Relaxed structures: amorphous SiO2/HfO2 with an oxide layer of 75% Mg and 25% Sm

Each slab has the added oxide between SiO2 below and HfO2 above. Learned potentials melted, quenched and relaxed it. DFT then relaxed only its middle, for up to 12 steps.

A slab (Hf24Mg6O105Si24Sm2), relaxed in r2SCAN:
161
Lattice="10.5 0 0 0 10.5 0 0 0 28" pbc="T T F"
O 4.413 2.258 5.077
O 3.94 5.146 5.128
O 2.058 3.404 5.266
O 4.41 7.723 5.382
O 2.868 0.084 5.538
O 1.858 6.798 5.537
O 5.436 10.142 5.469
Si 3.628 3.621 5.611
O 9.622 7.086 5.586
O 7.02 7.79 5.743
Si 4.308 0.776 5.826
O 0.536 1.276 5.775
Si 3.434 6.524 5.864
Si 5.616 8.594 6.033
O 0.703 9.109 5.956
O 10.113 3.799 6.107
Si 0.883 2.815 6.195
O 7.891 5.193 6.216
Si 0.564 7.515 6.213
Si 8.194 6.815 6.337
Si 1.424 10.497 6.275
O 8.135 2.381 6.928
Si 8.693 3.921 6.88
O 3.928 3.719 7.2
O 4.317 1.161 7.418
O 3.536 6.479 7.473
O 5.439 8.671 7.649
O 1.507 2.741 7.712
O 0.491 7.145 7.81
O 1.609 0.13 7.897
O 6.822 0.281 7.946
O 8.406 7.182 7.917
Si 7.302 1.797 8.212
Si 4.563 2.6 8.155
O 6.127 2.892 8.253
O 8.848 4.271 8.441
Si 1.221 1.483 8.699
Si 6.03 9.64 8.8
Si 9.74 7.282 8.856
Si 3.491 6.59 9.036
O 10.289 1.662 9.334
O 2.599 7.849 9.414
O 5.049 6.624 9.506
O 7.863 1.871 9.72
O 4.128 2.964 9.669
O 2.785 5.268 9.682
O 4.668 10.189 9.747
O 10.445 8.461 9.784
O 7.067 8.932 9.819
O 2.346 1.295 9.86
Si 8.685 4.766 9.937
O 9.633 6.085 9.997
O 7.187 5.141 10.333
Si 1.444 8.21 10.51
Si 3.291 0.186 10.632
Si 9.251 1.956 10.552
Si 3.562 4.171 10.577
Si 5.861 5.979 10.75
O 9.404 3.643 10.911
O 2.116 9.579 11.093
O 4.818 4.897 11.359
Si 7.137 8.618 11.423
O 1.334 7.074 11.627
O 2.563 3.659 11.714
O 6.285 7.221 11.69
O 9.377 1.054 11.799
O 3.6 0.792 12.107
O 8.578 8.366 12.081
Sm 0.755 5.075 12.196
O 6.45 9.861 12.195
Mg 3.746 2.592 12.872
Mg 9.701 10.033 12.951
Mg 2.342 0.311 13.678
O 9.694 5.549 13.764
Si 6.687 10.193 13.783
O 4.918 3.628 13.938
O 0.466 0.594 14.068
O 6.113 1.142 14.089
Sm 8.31 7.525 14.234
O 1.737 4.545 14.34
O 6.933 5.783 14.307
O 10.475 8.356 14.268
O 8.209 9.973 14.258
O 5.902 8.938 14.532
O 3.148 1.877 14.661
Mg 8.271 4.388 14.967
O 2.48 9.222 14.965
Hf 5.221 5.231 15.05
O 4.066 6.854 15.257
Hf 5.132 2.118 15.489
O 10.115 3.325 15.495
Hf 0.318 5.468 15.485
Si 0.982 8.686 15.464
Hf 4.344 8.727 15.705
Hf 10.208 1.307 15.761
O 6.682 3.588 15.831
Hf 2.238 3.293 15.917
O 4.634 0.239 16.32
O 8.988 5.808 16.326
O 1.119 7.23 16.258
O 4.068 3.774 16.408
O 0.42 9.781 16.545
O 1.4 1.661 16.926
O 8.735 0.924 16.97
O 5.757 5.764 17.015
O 1.536 4.859 17.056
O 5.605 2.104 17.672
O 5.097 8.649 17.664
Hf 6.362 3.92 17.776
O 8.166 7.943 17.899
Mg 8.691 9.77 18.136
O 8.209 3.732 18.205
O 2.176 8.546 18.164
Hf 1.577 10.454 18.223
Hf 5.248 0.245 18.277
Hf 8.667 6.156 18.297
Hf 1.759 6.612 18.281
Hf 5.281 6.91 18.582
Mg 8.65 1.874 18.704
O 3.572 5.968 18.915
O 7.111 0.206 19.034
O 3.422 0.368 19.019
O 0.01 5.995 19.007
O 10.322 0.193 19.053
O 6.829 5.664 19.123
O 1.727 1.711 20.689
O 5.228 1.709 20.687
O 8.729 1.709 20.687
O 1.727 6.962 20.697
O 5.227 6.96 20.692
O 8.732 6.959 20.695
O 1.73 4.436 20.889
O 5.228 4.435 20.888
O 8.731 4.434 20.887
O 1.73 9.684 20.886
O 5.23 9.683 20.884
O 8.734 9.682 20.887
Hf 3.48 0.298 21.172
Hf 6.982 0.297 21.171
Hf 10.481 0.298 21.174
Hf 3.479 5.55 21.18
Hf 6.981 5.547 21.178
Hf 10.48 5.55 21.181
Hf 1.729 2.962 22.275
Hf 5.229 2.96 22.273
Hf 8.73 2.96 22.273
Hf 1.73 8.214 22.279
Hf 5.23 8.213 22.276
Hf 8.732 8.212 22.278
O 3.482 1.667 22.643
O 6.98 1.668 22.641
O 10.477 1.666 22.646
O 6.977 6.92 22.646
O 3.478 4.108 22.703
O 6.98 4.108 22.701
O 10.48 4.107 22.703
O 3.485 6.919 22.652
O 10.478 6.917 22.655
O 3.479 9.361 22.699
O 6.982 9.36 22.698
O 10.482 9.359 22.703

A slab (Hf24Mg6O105Si24Sm2), relaxed in r2SCAN:
161
Lattice="10.5 0 0 0 10.5 0 0 0 29" pbc="T T F"
O 0.461 9.756 5.454
O 0.655 1.933 5.559
O 9.621 7.134 5.649
O 3.019 0.403 5.886
O 9.746 4.379 5.953
Si 1.363 0.512 6.063
Si 9.87 8.713 6.147
O 8.379 9.39 6.137
Si 10.28 2.947 6.544
Si 9.252 5.818 6.596
O 5.738 10.232 6.566
Si 4.124 10.233 6.944
O 7.651 5.815 7.002
O 3.642 8.702 7.004
O 8.962 2.128 7.082
O 4.944 6.432 7.08
Si 7.14 9.61 7.194
O 2.16 6.698 7.543
O 0.056 8.493 7.6
O 1.25 0.537 7.679
Si 3.674 7.267 7.715
Si 6.43 6.566 7.794
O 0.745 3.134 7.859
O 6.796 8.162 7.857
O 10.139 5.967 7.953
Si 0.728 7.141 8.195
O 7.773 0.113 8.307
O 4.055 0.388 8.437
Si 8.644 1.46 8.534
Si 0.999 1.764 8.716
O 6.143 5.999 9.316
O 3.961 7.389 9.31
O 10.048 1.377 9.353
O 7.633 2.346 9.468
O 2.269 1.885 9.701
O 1.054 7.358 9.724
Si 3.725 1.132 9.817
O 4.994 2.125 10.005
Si 4.992 6.629 10.329
Si 6.492 2.459 10.604
O 0.166 9.6 10.929
O 3.671 0.13 11.085
Si 0.639 8.06 11.062
O 6.418 3.97 11.154
O 4.303 5.415 11.154
O 5.485 7.593 11.561
O 10.066 7.143 11.823
O 6.608 1.579 11.957
O 1.976 8.113 12.009
Si 5.21 4.461 12.111
Mg 5.185 0.377 12.235
O 9.283 1.196 12.191
Si 10.181 10.415 12.277
O 4.194 3.262 12.587
Mg 2.659 10.015 12.659
O 7.726 7.205 12.854
Si 6.316 8.011 12.919
O 6.412 9.588 12.857
O 9.192 9.307 13.083
O 0.985 0.23 13.174
Si 9.341 7.621 13.206
O 5.896 5.114 13.404
Si 1.956 7.597 13.577
O 3.806 0.876 13.746
Sm 7.811 0.835 13.79
O 2.471 6.109 13.845
Si 3.622 2.507 13.875
O 0.461 7.947 14.172
O 3.065 8.643 14.159
O 2.131 2.847 14.316
O 9.293 6.339 14.312
O 5.94 7.593 14.517
Hf 7.346 5.634 14.706
Mg 0.87 1.339 14.793
O 7.942 3.755 15.048
Mg 1.638 4.697 15.017
O 4.674 2.765 15.158
O 5.995 0.129 15.269
O 9.482 1.68 15.284
Sm 3.88 7.027 15.609
O 8.496 8.595 15.686
Hf 4.077 0.303 15.931
Si 9.222 3.156 15.928
O 0.037 4.069 15.863
O 1.939 0.056 16.035
O 5.598 5.287 16.081
Hf 10.066 7.336 16.052
Si 4.655 3.915 16.301
O 1.567 6.539 16.277
Hf 6.672 9.011 16.342
O 3.182 4.597 16.373
O 8.465 5.983 16.573
O 4.487 9.057 16.722
O 0.201 8.982 17.438
O 3.751 1.429 17.525
Si 1.29 10.216 17.494
O 7.191 10.495 17.542
O 8.84 3.181 17.586
O 6.452 7.364 17.672
O 5.265 3.528 17.762
O 0.442 1.031 17.907
O 3.694 6.871 17.94
O 10.429 6.638 18.025
Hf 1.934 5.693 18.155
Hf 9.015 5.182 18.263
Hf 5.456 5.674 18.306
O 2.305 9.634 18.674
O 0.412 4.293 18.821
O 3.35 4.482 19.05
O 7.169 4.89 19.039
Hf 0.043 2.38 19.243
Hf 3.754 2.526 19.173
Hf 3.794 8.392 19.326
Hf 7.129 0.101 19.411
Hf 10.325 8.143 19.384
Mg 7.073 3.039 19.512
O 8.623 9.259 19.536
Mg 7.091 7.758 19.57
O 5.532 9.386 19.556
O 5.584 1.728 19.835
O 1.81 7.088 19.765
O 8.642 1.696 19.855
O 1.911 1.895 19.884
O 8.881 6.729 19.867
O 5.276 6.81 19.95
O 0.102 2.919 21.529
O 3.599 2.92 21.526
O 7.101 2.921 21.526
O 0.105 8.171 21.522
O 3.603 8.17 21.524
O 7.105 8.172 21.523
O 0.102 0.392 21.722
O 3.601 0.393 21.719
O 7.104 0.395 21.721
O 0.099 5.643 21.723
O 3.603 5.643 21.722
O 7.1 5.643 21.721
Hf 1.851 1.507 22.01
Hf 5.353 1.508 22.008
Hf 8.853 1.508 22.012
Hf 1.851 6.757 22.006
Hf 5.352 6.759 22.008
Hf 8.849 6.757 22.009
Hf 0.1 4.171 23.113
Hf 3.601 4.171 23.111
Hf 7.099 4.171 23.111
Hf 0.102 9.419 23.11
Hf 3.601 9.421 23.108
Hf 7.103 9.422 23.108
O 1.852 0.066 23.536
O 5.351 0.067 23.533
O 8.851 0.068 23.538
O 1.852 2.875 23.483
O 5.351 2.875 23.481
O 8.853 2.876 23.483
O 1.851 5.317 23.534
O 5.351 5.317 23.535
O 8.848 5.317 23.537
O 1.851 8.125 23.477
O 5.354 8.127 23.479
O 8.852 8.126 23.48

A slab (Hf24Mg6O105Si24Sm2), relaxed in r2SCAN:
161
Lattice="10.5 0 0 0 10.5 0 0 0 29" pbc="T T F"
O 3.448 8.718 5.495
O 0.634 7.739 5.65
O 6.03 9.548 5.625
O 8.596 8.468 5.983
O 4.009 0.845 6.091
Si 2.166 7.961 6.221
Si 4.506 9.771 6.206
O 7.993 0.663 6.256
O 9.42 3.087 6.375
O 2.666 6.396 6.447
Si 7.485 9.611 6.398
O 9.349 5.873 6.466
Si 9.773 7.464 6.539
O 10.472 0.589 6.641
O 3.148 3.468 6.559
Si 9.185 1.55 6.934
Si 3.411 1.947 7.154
Si 9.834 4.478 7.18
Si 2.521 4.906 7.155
O 0.948 4.583 7.329
O 1.863 9.152 7.335
Si 1.078 0.036 7.697
O 2.069 1.305 7.812
O 4.611 9.432 7.804
O 7.209 9.273 7.96
O 10.144 7.732 8.116
O 8.902 1.745 8.535
O 4.399 2.02 8.451
O 3.348 5.159 8.512
O 9.188 4.302 8.669
Si 5.838 8.989 8.758
O 0.243 10.16 9.037
O 5.655 7.423 9.147
Si 10.239 8.598 9.487
Si 9.192 2.964 9.556
Si 3.729 5.179 10.044
Si 4.045 2.075 10.067
O 0.251 2.712 10.137
Si 6.421 6.431 10.205
O 0.986 7.773 10.172
O 5.292 5.22 10.276
O 5.628 9.635 10.277
O 3.044 3.643 10.44
O 7.848 5.818 10.384
O 8.991 8.8 10.402
O 2.985 1.047 10.583
O 8.091 2.962 10.709
O 5.422 2.465 10.823
O 3.035 6.322 10.917
Si 1.35 3.571 11.05
O 0.844 5.099 11.003
Mg 1.132 0.845 11.19
Si 1.46 6.635 11.192
O 6.484 7.455 11.523
Si 6.775 2.894 11.659
Si 5.715 8.881 11.745
Mg 8.837 9.281 12.232
O 1.518 2.65 12.309
O 6.584 4.319 12.441
Mg 7.891 6.174 12.38
O 0.053 10.37 12.48
O 4.431 8.386 12.599
O 6.84 9.719 12.637
O 1.17 7.124 12.658
O 7.142 1.788 12.768
O 4.746 0.716 13.092
O 9.137 7.491 13.144
Si 6.279 0.595 13.471
O 5.632 6.292 13.779
Si 0.102 7.391 13.85
Sm 3.196 2.09 13.973
Si 6.081 4.721 14.021
Si 4.48 7.456 13.992
Si 0.158 10.45 14.127
O 3.148 6.649 14.352
O 4.939 3.7 14.506
O 0.475 8.855 14.565
O 9.199 0.353 14.659
O 1.321 0.892 14.707
O 7.492 4.808 14.755
O 6.585 0.436 15.039
O 0.318 6.389 15.07
O 4.8 8.524 15.152
O 2.046 3.614 15.375
Hf 2.439 5.476 15.802
O 3.999 1.266 15.911
Mg 1.005 2.167 16.213
Hf 4.967 10.098 16.313
Hf 8.267 0.605 16.506
Mg 4.866 3.052 16.506
Mg 0.451 8.014 16.54
O 9.602 2.32 16.832
Sm 8.305 4.379 16.812
O 4.094 5.16 16.9
O 6.825 2.491 17.026
O 9.438 9.441 16.961
O 1.495 6.356 17.289
O 6.728 9.908 17.268
O 6.698 5.697 17.904
O 1.271 9.258 17.941
O 1.39 2.281 18.091
O 4.417 9.306 18.118
O 9.459 5.853 18.304
O 4.531 2.503 18.361
O 8.507 0.725 18.644
Hf 4.537 5.711 18.831
Hf 9.86 9.453 18.916
Hf 9.957 2.327 18.96
Hf 6.481 2.455 19.087
O 8.266 3.506 19.062
Hf 6.35 9.287 19.148
Hf 1.225 5.865 19.213
O 8.166 8.256 19.19
O 2.922 4.56 19.306
O 3.093 7.13 19.302
Hf 2.668 9.161 19.308
Hf 2.84 2.417 19.409
Hf 7.84 6.23 19.368
O 5.747 7.403 19.727
O 3.096 0.517 19.777
O 0.201 0.59 19.817
O 5.92 0.617 19.8
O 0.359 4.045 19.79
O 5.673 4.236 19.819
O 0.385 7.712 19.787
O 1.723 2.367 21.389
O 6.973 2.357 21.39
O 1.726 5.856 21.384
O 6.975 5.859 21.387
O 1.725 9.359 21.388
O 6.976 9.353 21.389
O 4.448 2.357 21.582
O 9.696 2.362 21.58
O 4.45 5.857 21.58
O 9.699 5.859 21.576
O 4.45 9.356 21.58
O 9.701 9.362 21.582
Hf 0.314 0.612 21.872
Hf 5.564 0.606 21.873
Hf 0.317 4.111 21.87
Hf 5.565 4.108 21.872
Hf 0.317 7.608 21.867
Hf 5.568 7.606 21.873
Hf 2.98 2.358 22.971
Hf 8.23 2.359 22.973
Hf 2.981 5.856 22.968
Hf 8.233 5.857 22.97
Hf 2.981 9.355 22.97
Hf 8.231 9.357 22.971
O 1.687 0.614 23.342
O 6.937 0.608 23.343
O 1.688 4.114 23.345
O 6.939 4.111 23.343
O 1.689 7.608 23.339
O 6.94 7.608 23.346
O 4.127 0.605 23.395
O 9.378 0.61 23.398
O 4.13 4.107 23.396
O 9.38 4.109 23.395
O 4.13 7.606 23.396
O 9.381 7.607 23.392

A slab (Hf24Mg6O105Si24Sm2), relaxed in r2SCAN:
161
Lattice="10.5 0 0 0 10.5 0 0 0 28" pbc="T T F"
O 0.962 0.732 5.216
O 6.463 9.793 5.162
O 8.982 10.395 5.223
O 3.79 0.089 5.444
O 8.366 7.775 5.4
O 9.45 2.54 5.464
O 7.145 3.904 5.543
Si 7.912 9.303 5.741
Si 9.97 1.032 5.823
O 9.337 5.275 5.773
O 4.889 5.607 5.846
O 4.597 8.189 5.891
Si 5.062 9.721 6
Si 2.286 0.317 6.08
O 4.737 3.018 6.086
Si 8.681 3.822 6.111
Si 5.747 4.28 6.278
Si 9.066 6.73 6.455
Si 4.341 6.861 6.751
O 0.046 7.358 6.785
O 1.889 9.407 6.792
O 2.49 1.681 6.953
O 2.732 6.909 7.097
Si 3.699 2.698 7.276
Si 1.471 7.931 7.349
O 9.979 0.842 7.439
O 7.829 9.237 7.375
O 5.452 10.163 7.539
O 8.748 3.639 7.731
O 8.011 6.479 7.715
O 3.157 4.156 7.816
O 6.177 4.528 7.829
O 5.326 6.929 8.061
Si 6.609 5.971 8.435
Si 6.807 9.943 8.429
O 4.516 2.015 8.495
O 0.675 4.201 8.455
O 7.69 0.789 8.847
Si 9.309 0.718 8.891
O 1.229 8.149 8.935
Si 9.744 3.662 8.974
Si 2.196 4.363 9.092
O 9.738 2.155 9.639
O 9.86 9.906 9.638
O 6.438 9.143 9.723
O 2.561 5.71 9.86
Si 3.948 2.06 10.035
O 7.022 6.05 9.993
O 9.486 7.291 10.001
O 2.573 3.084 10.079
Si 0.115 8.499 10.054
O 9.149 4.591 10.176
Si 8.56 6.095 10.52
O 3.238 0.855 10.822
O 5.141 2.719 10.892
Mg 5.221 8.929 11.127
Si 3.276 6.164 11.297
O 3.735 7.718 11.358
O 0.734 8.612 11.523
O 4.541 5.173 11.552
O 10.492 0.902 11.973
Hf 1.667 1.854 11.95
O 0.485 3.466 12.038
Sm 8.902 2.599 12.109
Si 5.2 3.795 12.129
O 8.542 6.127 12.14
O 2.105 6.082 12.393
O 6.755 3.908 12.539
O 6.17 9.624 12.629
Mg 2.248 8.053 12.837
Mg 10.419 9.738 12.903
Mg 0.737 5.007 13.128
O 8.696 8.671 13.056
O 4.282 3.264 13.364
Si 8.864 7.071 13.412
Si 7.437 9.744 13.52
O 8.268 0.654 13.63
O 2.149 1.43 13.745
O 10.281 6.668 13.985
O 8.857 3.342 14.2
Mg 7.217 4.574 14.341
O 1.242 9.273 14.271
O 3.318 7.467 14.445
O 7.638 6.71 14.479
O 1.148 4.5 14.921
O 7.214 9.268 15.066
O 6.394 2.125 15.329
Hf 4.596 2.946 15.318
Hf 1.936 0.308 15.393
Hf 8.29 1.802 15.415
O 5.658 4.739 15.506
Si 7.17 7.79 15.692
Si 4.023 8.053 15.746
Sm 1.383 6.6 15.769
O 0.113 1.444 15.87
O 5.601 7.502 16.045
O 3.668 9.578 16.015
O 3.438 1.52 16.173
Hf 0.315 3.505 16.389
O 8.828 3.539 16.75
O 3.756 3.985 16.925
O 3.388 7.086 16.923
O 8.188 7.573 16.886
O 8.521 0.575 17.035
Hf 4.918 5.59 17.235
O 1.221 4.935 17.466
O 1.588 10.402 17.452
O 0.665 7.55 17.734
O 5.675 10.409 17.886
Hf 3.732 0.28 18.023
Hf 10.374 0.751 18.035
O 1.011 2.488 18.073
O 6.547 5.35 18.201
O 6.567 2.483 18.432
Hf 9.393 7.503 18.462
Hf 7.247 0.703 18.639
Hf 2.564 3.787 18.594
Hf 7.883 3.964 18.567
Mg 2.544 7.496 18.722
O 3.655 2.104 19.01
O 3.657 5.573 18.992
O 9.285 9.473 18.993
O 9.081 2.058 19.091
O 9.166 5.607 19.051
O 3.597 9.117 19.055
O 2.501 0.432 20.691
O 7.754 0.437 20.676
O 2.501 3.921 20.697
O 7.754 3.933 20.677
O 2.504 7.419 20.69
O 7.756 7.431 20.674
O 5.024 0.433 20.874
O 10.279 0.433 20.886
O 5.026 3.931 20.88
O 10.279 3.932 20.889
O 5.028 7.429 20.87
O 10.282 7.434 20.881
Hf 3.906 2.181 21.176
Hf 9.163 2.183 21.168
Hf 3.909 5.679 21.175
Hf 9.165 5.683 21.165
Hf 3.911 9.18 21.168
Hf 9.166 9.183 21.166
Hf 1.246 0.429 22.277
Hf 6.495 0.434 22.259
Hf 1.244 3.928 22.282
Hf 6.498 3.934 22.262
Hf 1.246 7.429 22.275
Hf 6.497 7.433 22.256
O 7.785 2.187 22.634
O 2.537 5.678 22.65
O 7.786 5.687 22.628
O 2.538 9.175 22.638
O 7.785 9.184 22.626
O 0.094 2.181 22.706
O 2.538 2.174 22.655
O 5.346 2.183 22.696
O 0.094 5.684 22.702
O 5.346 5.686 22.696
O 0.095 9.181 22.703
O 5.346 9.183 22.689

A slab (Hf24Mg6O105Si24Sm2), relaxed in r2SCAN:
161
Lattice="10.5 0 0 0 10.5 0 0 0 29" pbc="T T F"
O 3.967 4.629 5.489
O 3.258 1.998 5.724
O 1.226 3.705 5.78
O 4.621 7.228 5.821
Si 2.859 3.557 6.083
O 6.643 5.344 6.151
Si 5.016 5.669 6.235
O 9.304 4.615 6.532
O 6.356 9.007 6.486
O 3.869 9.921 6.54
O 9.648 1.973 6.552
O 8.404 7.239 6.589
O 8.76 9.915 6.713
Si 10.417 3.417 6.762
Si 4.815 8.59 6.755
Si 8.084 5.656 6.916
Si 3.644 0.997 6.97
Si 7.81 8.662 7.118
Si 8.967 0.831 7.501
O 5.014 1.647 7.559
O 2.965 3.715 7.695
O 4.716 5.544 7.813
O 2.458 1.23 8.113
O 7.546 1.38 8.059
O 0.539 3.223 8.281
O 4.599 8.04 8.285
O 8.011 5.58 8.545
O 2.336 6.853 8.469
Si 2.073 2.758 8.647
Si 6.07 1.26 8.706
Si 3.93 6.607 8.711
O 9.85 0.458 8.795
O 7.625 8.585 8.751
O 5.637 10.237 9.075
O 10.43 6.488 9.269
O 0.984 8.976 9.36
Si 1.247 7.377 9.557
Si 9.007 5.866 9.777
Si 6.719 9.338 9.886
Si 0.103 10.184 10.011
O 5.867 2.069 10.09
O 2.707 3.014 10.102
O 4.219 6.354 10.273
O 8.919 4.424 10.495
O 7.362 0.097 10.753
O 8.492 6.903 10.883
O 0.985 0.72 10.971
O 1.818 7.022 11.041
O 6.278 8.207 10.984
O 9.601 9.482 11.063
Si 6.569 1.369 11.402
O 9.458 2.169 11.37
Si 3.253 6.436 11.585
Si 2.709 3.397 11.671
Si 8.589 3.461 11.729
Si 7.368 7.405 11.902
Si 0.373 1.837 12.025
O 3.157 4.876 12.047
O 7.154 2.743 12.073
O 1.169 3.244 12.061
O 5.554 0.66 12.5
O 3.588 2.361 12.579
Si 9.207 9.577 12.644
O 3.769 7.284 12.825
O 7.024 6.143 12.888
O 7.999 8.472 12.934
O 8.943 4.286 13.072
O 8.451 0.377 13.164
Si 4.32 1.2 13.414
O 0.006 9.144 13.496
O 0.322 1.462 13.581
Si 8.194 5.496 13.863
O 3.313 0.064 14.021
Mg 1.274 10.38 14.312
O 9.255 6.473 14.546
O 5.073 1.728 14.805
Sm 3.595 8.127 14.803
Sm 7.132 10.322 14.857
Mg 10.175 8.086 15.134
O 7.509 4.795 15.173
O 8.113 1.889 15.444
Hf 10.153 2.162 15.564
Hf 6.476 3.135 15.59
O 1.58 8.721 15.646
O 5.325 9.065 15.656
O 1.343 1.122 15.85
O 8.752 9.246 15.823
Mg 3.253 1.112 15.991
O 10.276 4.005 16.11
O 4.937 4.249 16.119
Mg 9.168 5.616 16.329
O 10.089 7.23 17.225
O 3.528 7.617 17.425
O 3.395 10.178 17.379
O 6.867 10.386 17.404
O 6.533 2.714 17.547
O 3.26 2.288 17.569
O 6.844 7.75 17.626
O 10.165 2.004 17.673
Hf 1.752 8.929 17.682
Hf 5.216 9.081 17.73
Hf 8.514 9.056 17.765
O 10.433 9.724 17.883
Mg 1.474 3.426 18.015
Hf 4.638 3.738 17.977
O 8.275 5.368 18.218
Mg 9.129 3.593 18.285
O 2.894 4.822 18.266
O 0.2 4.638 18.835
Hf 6.86 1.237 19.083
O 5.269 5.311 19.069
Hf 10.25 6.444 19.073
Hf 3.491 6.474 19.105
Hf 6.89 6.479 19.139
Hf 10.435 0.803 19.219
Hf 3.332 1.007 19.185
O 5.142 10.48 19.249
O 1.588 7.456 19.34
O 8.51 10.469 19.303
O 1.777 10.225 19.361
O 1.585 2.27 19.644
O 5.009 2.472 19.638
O 8.602 7.675 19.609
O 5.098 7.793 19.572
O 8.428 2.502 19.683
O 3.323 1.266 21.271
O 6.819 1.268 21.269
O 10.318 1.265 21.266
O 3.322 6.516 21.269
O 6.816 6.516 21.271
O 10.321 6.515 21.267
O 3.324 3.793 21.462
O 6.817 3.794 21.463
O 10.322 3.791 21.462
O 3.323 9.042 21.463
O 6.819 9.044 21.461
O 10.32 9.043 21.462
Hf 1.573 2.677 21.75
Hf 1.571 7.928 21.748
Hf 5.07 2.676 21.754
Hf 8.569 2.677 21.751
Hf 5.071 7.926 21.752
Hf 8.57 7.928 21.751
Hf 10.322 5.263 22.85
Hf 3.323 0.012 22.854
Hf 6.821 0.013 22.853
Hf 10.322 0.015 22.851
Hf 3.322 5.262 22.853
Hf 6.819 5.262 22.855
O 1.567 1.308 23.223
O 5.074 1.306 23.229
O 8.573 1.307 23.226
O 1.568 6.557 23.22
O 5.071 6.555 23.227
O 8.572 6.554 23.221
O 1.574 4.115 23.277
O 5.069 4.112 23.284
O 8.57 4.113 23.277
O 1.573 9.367 23.275
O 5.071 9.364 23.28
O 8.57 9.365 23.277

A slab (Hf24Mg6O105Si24Sm2), relaxed in r2SCAN:
161
Lattice="10.5 0 0 0 10.5 0 0 0 29" pbc="T T F"
O 2.502 4.258 5.46
O 5.231 5.897 5.682
O 10.445 3.09 5.878
Si 3.899 4.96 6.109
O 7.493 2.953 6.303
O 7.966 6.501 6.338
O 4.702 3.563 6.437
Si 1.437 3.488 6.473
Si 9.06 3.06 6.818
Si 6.396 6.218 6.826
O 0.376 6.528 6.851
O 2.119 2.193 7.137
O 3.147 6.063 7.082
Si 6.14 3.351 7.186
Si 9.309 6.097 7.221
O 9.16 4.525 7.463
O 5.918 7.503 7.681
O 1.319 4.409 7.832
O 6.425 4.864 7.763
Si 1.668 5.991 7.772
O 9.197 1.808 7.852
O 5.834 2.175 8.255
O 5.696 10.062 8.42
O 3.481 0.656 8.502
Si 2.323 1.757 8.689
O 9.209 6.753 8.67
Si 6.169 8.598 8.841
Si 5.029 0.92 8.92
O 7.749 8.847 9.032
O 0.892 1.212 9.211
Si 9.854 1.72 9.334
O 1.892 6.64 9.252
O 3.121 3.008 9.527
Si 8.411 7.551 9.768
O 5.328 7.868 10.024
O 9.915 3.093 10.193
O 9.071 0.589 10.271
O 5.162 5.011 10.392
O 5.24 1.157 10.477
O 7.417 6.48 10.48
Si 3.841 4.011 10.62
Si 1.644 6.232 10.802
Si 5.79 6.495 10.798
O 9.248 8.361 10.913
O 2.75 5.116 10.993
O 0.214 5.382 11.216
Si 8.792 9.933 11.389
Si 10.461 3.778 11.563
O 1.576 7.464 11.78
O 7.306 9.859 12.038
Mg 6.026 0.922 12.141
O 3.978 3.213 12.057
O 1.303 3.095 12.178
O 5.596 6.965 12.318
O 9.901 10.013 12.58
O 9.309 3.66 12.678
Sm 10.212 7.31 12.911
Si 2.678 3.393 13.036
O 4.957 10.376 13.38
O 2.589 4.947 13.556
Hf 6.083 8.375 13.597
O 7.537 2.093 13.961
O 8.149 7.966 14.014
Si 8.595 3.316 14.102
Si 10.322 10.241 14.141
O 0.582 1.098 14.302
O 2.846 2.464 14.35
O 7.815 4.723 14.446
O 0.313 5.958 14.617
O 0.382 8.783 14.567
O 5.926 6.623 14.817
Si 4.175 10.224 14.813
Si 1.856 5.523 14.869
O 4.5 8.636 14.921
O 8.971 10.309 15.11
O 9.678 3.15 15.34
Si 6.613 5.29 15.353
Si 8.277 8.807 15.403
O 2.678 10.249 15.418
O 6.768 9.394 15.513
Mg 7.262 0.958 15.566
O 2.479 6.806 15.602
O 5.484 4.189 15.747
Hf 1.104 2.295 15.806
O 5.068 0.717 15.873
Mg 4.146 2.688 15.86
O 2.029 4.288 15.945
Mg 4.379 7.056 15.957
Mg 0.599 7.524 16.081
O 8.914 8.175 16.729
O 7.218 5.63 16.873
O 2.769 1.689 17.062
O 0.323 0.797 17.163
Sm 9.192 4.481 17.42
Hf 2.123 10.239 17.376
O 7.499 0.287 17.529
O 7.285 3.059 17.538
O 0.529 5.988 17.495
O 5.925 7.839 17.476
Hf 5.706 9.83 17.52
O 0.626 3.305 17.643
O 4.085 5.949 17.592
O 4.016 3.542 17.731
O 0.797 8.716 17.809
Mg 9.395 9.934 17.893
Hf 5.757 4.527 17.965
Hf 2.252 4.899 17.961
O 3.698 9.082 17.994
O 5.379 0.916 18.831
Hf 4.289 7.375 19.038
Hf 7.424 7.396 18.966
Hf 7.415 1.835 19.078
Hf 0.327 1.967 19.12
Hf 3.738 2.064 19.077
O 8.988 6.127 19.054
Hf 0.209 7.236 19.081
O 2.123 0.736 19.29
O 9.224 0.841 19.316
O 2.268 6.614 19.262
O 5.919 6.072 19.389
O 9.191 3.352 19.486
O 9.127 8.635 19.487
O 5.737 3.33 19.606
O 2.219 3.569 19.571
O 5.853 8.83 19.594
O 0.457 2.324 21.182
O 3.954 2.324 21.183
O 7.456 2.327 21.181
O 0.458 7.575 21.184
O 3.955 7.575 21.185
O 7.459 7.576 21.184
O 0.462 4.852 21.379
O 3.961 4.851 21.378
O 7.462 4.853 21.376
O 0.461 10.1 21.378
O 3.96 10.1 21.378
O 7.461 10.102 21.376
Hf 2.211 3.736 21.668
Hf 5.711 3.737 21.666
Hf 9.211 3.738 21.666
Hf 2.21 8.987 21.67
Hf 5.71 8.988 21.668
Hf 9.21 8.988 21.669
Hf 0.461 1.073 22.766
Hf 3.961 1.073 22.767
Hf 7.461 1.074 22.765
Hf 0.463 6.323 22.769
Hf 3.963 6.321 22.769
Hf 7.462 6.322 22.768
O 2.207 2.366 23.141
O 5.708 2.367 23.137
O 9.208 2.367 23.138
O 2.208 7.616 23.144
O 5.708 7.617 23.14
O 9.21 7.617 23.142
O 2.213 5.174 23.193
O 5.713 5.176 23.192
O 9.212 5.176 23.192
O 2.211 10.425 23.192
O 5.712 10.426 23.191
O 9.21 10.426 23.192
